Relaxed surfaces of O2Bi3IS2 (I4mm)

Miller indices refer to the conventional cell with roughly a = 4.0 Å, c = 23.9 Å. A slab's termination, or an adsorbate's site, needn't be the most stable one. Unless it was free, the lattice is the bulk crystal's, which may come from another functional.

A (001) slab (3 Bi, 1 I, 2 O and 2 S atoms), relaxed in r2SCAN+D4 with the first 4 atoms held:
8
Lattice="3.9572 0 0 0 3.9572 0 0 0 22.8615" pbc="T T F"
O 1.979 0 10.376
O 0 1.979 10.376
Bi 0 0 11.695
S 1.979 1.979 12.922
I 0 0 7.27
Bi 1.979 1.979 9.147
Bi 1.979 1.979 15.406
S 0 0 15.735

A (100) slab (18 Bi, 6 I, 12 O and 12 S atoms), relaxed in r2SCAN+D4 with the first 16 atoms held:
48
Lattice="3.9572 0 0 0 23.4643 0 0 0 24.353" pbc="T T F"
O 1.979 0.003 11.187
S 0 2.548 11.187
Bi 0 5.091 11.187
I 0 8.589 11.187
O 1.979 11.735 11.187
Bi 0 13.054 11.187
S 0 16.99 11.187
Bi 0 22.299 11.187
O 0 0.003 13.166
Bi 1.979 1.322 13.166
S 1.979 5.258 13.166
Bi 1.979 10.567 13.166
O 0 11.735 13.166
S 1.979 14.281 13.166
Bi 1.979 16.823 13.166
I 1.979 20.321 13.166
I 0 8.809 7.022
S 0 16.696 7.09
Bi 0 5.171 7.249
O 1.979 0.118 7.296
S 0 2.687 7.343
O 1.979 11.882 7.314
Bi 0 22.548 7.325
Bi 0 13.057 7.494
Bi 1.979 16.871 8.779
I 1.979 20.386 8.769
S 1.979 5.605 8.918
Bi 1.979 10.486 8.976
Bi 1.979 1.493 9.112
O 0 0.032 9.188
O 0 11.755 9.204
S 1.979 14.309 9.181
O 1.979 0.023 15.149
S 0 2.577 15.172
O 1.979 11.764 15.165
Bi 0 13.225 15.241
S 0 17.337 15.435
Bi 0 22.218 15.377
Bi 0 5.139 15.574
I 0 8.654 15.584
Bi 1.979 1.325 16.859
O 0 0.15 17.039
Bi 1.979 10.816 17.028
S 1.979 14.419 17.01
O 0 11.85 17.057
Bi 1.979 16.903 17.104
S 1.979 4.964 17.263
I 1.979 20.541 17.331

A (112) slab (12 Bi, 4 I, 8 O and 8 S atoms), relaxed in r2SCAN+D4 with the first 13 atoms held:
32
Lattice="5.5963 0 0 0 12.0612 0 0 0 24.7703" pbc="T T F"
Bi 0 3.654 10.826
S 2.798 3.816 10.865
O 1.399 10.441 11.007
O 4.197 10.441 11.007
I 0 7.056 11.638
Bi 2.798 8.98 12.097
Bi 0 11.399 12.674
S 2.798 0.531 12.958
Bi 2.798 3.005 13.548
S 0 3.167 13.587
O 1.399 9.792 13.729
O 4.197 9.792 13.729
I 2.798 6.407 14.359
S 2.798 1.796 7.536
Bi 0 0.716 7.714
Bi 2.798 4.233 8.242
S 0 4.288 8.252
O 1.318 11.164 8.371
O 4.278 11.164 8.371
I 2.798 7.74 8.708
Bi 0 9.663 9.334
Bi 2.798 11.958 9.822
S 0 1.191 10.284
Bi 0 8.386 14.883
Bi 2.798 10.774 15.313
S 0 11.928 15.663
Bi 0 2.323 16.106
S 2.798 2.541 16.17
O 1.473 9.098 16.347
O 4.124 9.098 16.347
Bi 2.798 7.648 17.104
I 0 5.835 17.432

A (114) slab (15 Bi, 5 I, 10 O and 10 S atoms), relaxed in r2SCAN+D4 with the first 13 atoms held:
40
Lattice="5.5963 0 0 2.7982 12.9985 0 0 0 26.2568" pbc="T T F"
Bi 2.798 7.128 11.21
Bi 2.798 0.981 11.378
S 5.596 1.132 11.45
Bi 5.596 9.373 12.281
S 2.798 10.48 12.809
I 2.798 4.138 12.884
O 4.197 7.58 12.976
O 6.995 7.58 12.976
Bi 5.596 5.923 13.736
Bi 2.798 12.775 13.904
S 5.596 12.925 13.976
Bi 2.798 8.168 14.807
S 5.596 9.275 15.335
Bi 5.596 11.676 7.713
I 2.798 6.627 7.771
S 2.798 12.789 7.764
O 4.28 9.983 8.036
O 6.913 9.983 8.036
Bi 5.596 8.28 8.673
Bi 5.596 2.021 8.896
S 2.798 2.133 8.956
Bi 2.798 10.447 9.601
S 5.596 11.675 10.327
I 5.596 5.284 10.43
O 4.222 8.73 10.489
O 6.971 8.73 10.489
O 1.395 6.389 15.526
O 4.201 6.389 15.526
I 5.596 2.774 15.644
Bi 2.798 4.771 16.367
Bi 5.596 11.536 16.576
S 2.798 11.782 16.674
Bi 5.596 7.012 17.26
S 2.798 8.043 17.863
O 1.329 5.17 17.95
O 4.267 5.17 17.95
I 2.798 1.735 18.505
Bi 5.596 3.626 18.483
Bi 2.798 10.286 18.869
S 5.596 10.413 18.992
